Relaxed structures: Im-3m Li(100) on Fm-3m ZrC(100)

9 cells of Li(100) on 10 of ZrC(100), with [010] along [01-2]; the film is strained by +1.0% and +1.0% in the plane and −1.4% along its normal. The learned potential PET-MAD placed the film on the substrate, for up to three pairs of terminations. DFT then relaxed up to 6 Å on each side of the interface, with the rest of the substrate held and the rest of the film rigid, and the same atoms of each slab alone.

The interface (C50Li63Zr50), relaxed in r2SCAN+rVV10:
163
Lattice="3.3272 9.9815 0 -9.9815 3.3272 0 0 0 35.84" pbc="T T F"
C -1.665 1.66 7.096
C -8.319 4.987 7.096
C -4.992 4.988 7.096
C -1.665 4.987 7.096
C 1.662 4.988 7.096
C -4.992 8.315 7.096
C -1.665 8.315 7.096
C 1.662 8.315 7.096
C -4.992 11.642 7.096
C -1.665 11.642 7.096
Zr -6.657 3.326 7.172
Zr -3.33 3.326 7.172
Zr -0.003 3.326 7.172
Zr -6.657 6.654 7.172
Zr -3.33 6.654 7.172
Zr -0.003 6.654 7.172
Zr -6.657 9.981 7.172
Zr -3.33 9.981 7.172
Zr -0.003 9.981 7.172
Zr 3.324 9.981 7.172
C -6.657 3.325 9.427
C -3.33 3.325 9.427
C -0.003 3.325 9.427
C -6.657 6.652 9.427
C -3.33 6.653 9.427
C -0.003 6.653 9.427
C -6.657 9.98 9.427
C -3.33 9.98 9.427
C -0.003 9.98 9.427
C 3.324 9.98 9.427
Zr -4.992 1.665 9.464
Zr -1.665 1.665 9.464
Zr -8.319 4.992 9.464
Zr -4.992 4.992 9.464
Zr -1.665 4.992 9.464
Zr 1.662 4.992 9.464
Zr -4.992 8.319 9.464
Zr -1.665 8.319 9.464
Zr 1.662 8.319 9.464
Zr -4.992 11.646 9.464
Zr 0 0 11.785
C -4.991 1.664 11.785
C -1.664 1.664 11.785
Zr -6.654 3.327 11.785
Zr -3.327 3.327 11.785
Zr 0 3.327 11.785
C -8.318 4.991 11.785
C -4.991 4.991 11.785
C -1.664 4.991 11.785
C 1.664 4.991 11.785
Zr -6.654 6.654 11.785
Zr -3.327 6.654 11.785
Zr 0 6.654 11.785
C -4.991 8.318 11.785
C -1.664 8.318 11.785
C 1.664 8.318 11.785
Zr -6.654 9.982 11.785
Zr -3.327 9.982 11.785
Zr 0 9.982 11.785
C -4.991 11.645 11.785
Zr -4.994 1.666 14.112
Zr -1.663 1.666 14.11
Zr -8.319 4.99 14.113
Zr -4.989 4.993 14.116
Zr -1.663 4.994 14.115
Zr -8.317 8.316 14.113
Zr -4.989 8.316 14.116
Zr -1.666 8.319 14.116
Zr 1.662 8.318 14.111
Zr -4.991 11.643 14.113
C -6.657 3.327 14.166
C -3.327 3.33 14.163
C 0.001 3.328 14.164
C -6.651 6.654 14.17
C -3.327 6.658 14.173
C 0.001 6.654 14.167
C -6.654 9.978 14.165
C -3.33 9.98 14.17
C -0.001 9.985 14.162
C 3.325 9.98 14.162
Zr -6.663 3.328 16.395
Zr -3.324 3.333 16.39
Zr 0.003 3.326 16.393
Zr -6.652 6.644 16.402
Zr -3.32 6.658 16.412
Zr 0.006 6.656 16.399
Zr -6.661 9.974 16.387
Zr -3.33 9.984 16.401
Zr 0 9.993 16.385
Zr 3.32 9.98 16.391
C -4.993 1.67 16.492
C -1.663 1.668 16.489
C -8.324 4.987 16.486
C -4.988 4.989 16.491
C -1.659 4.991 16.49
C -8.313 8.313 16.5
C -4.993 8.319 16.547
C -1.659 8.324 16.495
C 1.661 8.32 16.491
C -4.999 11.639 16.498
Li -5.09 1.782 18.548
Li -8.405 4.885 18.549
Li -4.94 4.961 18.549
Li -1.527 8.472 18.545
Li -1.737 1.709 18.562
Li -1.55 5.046 18.551
Li -8.175 8.203 18.578
Li 1.624 8.362 18.556
Li -5.15 11.518 18.553
Li -4.968 8.276 18.722
Li -7.139 2.876 20.416
Li 0.544 6.514 20.398
Li 0.064 3.201 20.492
Li -3.212 3.876 20.514
Li -6.604 5.881 20.486
Li -0.43 10.581 20.537
Li -2.458 7.047 20.565
Li 2.789 9.921 20.586
Li -6.409 10.563 21.431
Li -3.247 9.872 21.5
Li -7.702 7.824 22.021
Li -5.239 3.114 22.229
Li -8.61 4.444 22.226
Li -4.446 6.355 22.177
Li 0.213 8.56 22.174
Li -1.977 1.986 22.265
Li -1.06 5.212 22.265
Li 0.164 3.121 23.785
Li -3.163 4.23 23.785
Li -6.49 5.339 23.785
Li 1.273 6.448 23.785
Li -2.054 7.557 23.785
Li -5.381 8.666 23.785
Li 2.382 9.775 23.785
Li -0.945 10.884 23.785
Li -4.272 11.993 23.785
Li -2.054 2.013 25.448
Li -5.381 3.122 25.448
Li -8.708 4.231 25.448
Li -0.945 5.34 25.448
Li -4.272 6.449 25.448
Li -7.599 7.558 25.448
Li 0.165 8.667 25.448
Li -3.163 9.777 25.448
Li -6.49 10.886 25.448
Li 0.167 3.126 27.092
Li -3.16 4.235 27.092
Li -6.487 5.345 27.092
Li 1.276 6.454 27.092
Li -2.051 7.563 27.092
Li -5.378 8.672 27.092
Li 2.385 9.781 27.092
Li -0.942 10.89 27.092
Li -4.269 11.999 27.092
Li -2.051 2.017 28.915
Li -5.378 3.126 28.915
Li -8.705 4.235 28.915
Li -0.942 5.344 28.915
Li -4.269 6.453 28.915
Li -7.596 7.562 28.915
Li 0.168 8.671 28.915
Li -3.16 9.78 28.915
Li -6.487 10.889 28.915

The strained slab of Im-3m Li(100) alone (Li63), relaxed in r2SCAN+rVV10:
63
Lattice="3.3272 9.9815 0 -9.9815 3.3272 0 0 0 24" pbc="T T F"
Li -2.049 2.008 6.713
Li -5.376 3.117 6.713
Li -8.704 4.226 6.713
Li -0.94 5.335 6.713
Li -4.267 6.444 6.713
Li -7.594 7.553 6.713
Li 0.169 8.662 6.713
Li -3.158 9.771 6.713
Li -6.485 10.88 6.713
Li 0.169 3.116 8.587
Li -3.159 4.225 8.587
Li -6.486 5.334 8.587
Li 1.278 6.443 8.587
Li -2.05 7.552 8.587
Li -5.377 8.661 8.587
Li 2.387 9.77 8.587
Li -0.94 10.879 8.587
Li -4.268 11.988 8.587
Li -2.05 2.005 10.35
Li -5.377 3.114 10.35
Li -8.704 4.223 10.35
Li -0.941 5.332 10.35
Li -4.268 6.441 10.35
Li -7.595 7.551 10.35
Li 0.168 8.659 10.35
Li -3.159 9.769 10.35
Li -6.486 10.878 10.35
Li 0.168 3.113 12.002
Li -3.159 4.222 12.002
Li -6.487 5.331 12.002
Li 1.277 6.44 12.002
Li -2.05 7.549 12.002
Li -5.378 8.658 12.002
Li 2.386 9.768 12.002
Li -0.941 10.877 12.002
Li -4.269 11.986 12.002
Li -2.05 2.006 13.664
Li -5.377 3.115 13.664
Li -8.704 4.224 13.664
Li -0.941 5.333 13.664
Li -4.268 6.442 13.664
Li -7.596 7.551 13.664
Li 0.168 8.66 13.664
Li -3.159 9.769 13.664
Li -6.486 10.878 13.664
Li 0.171 3.119 15.308
Li -3.156 4.228 15.308
Li -6.484 5.337 15.308
Li 1.28 6.446 15.308
Li -2.047 7.555 15.308
Li -5.375 8.664 15.308
Li 2.389 9.773 15.308
Li -0.938 10.882 15.308
Li -4.266 11.991 15.308
Li -2.047 2.009 17.131
Li -5.374 3.118 17.131
Li -8.701 4.227 17.131
Li -0.938 5.336 17.131
Li -4.265 6.445 17.131
Li -7.592 7.554 17.131
Li 0.171 8.663 17.131
Li -3.156 9.773 17.131
Li -6.483 10.882 17.131
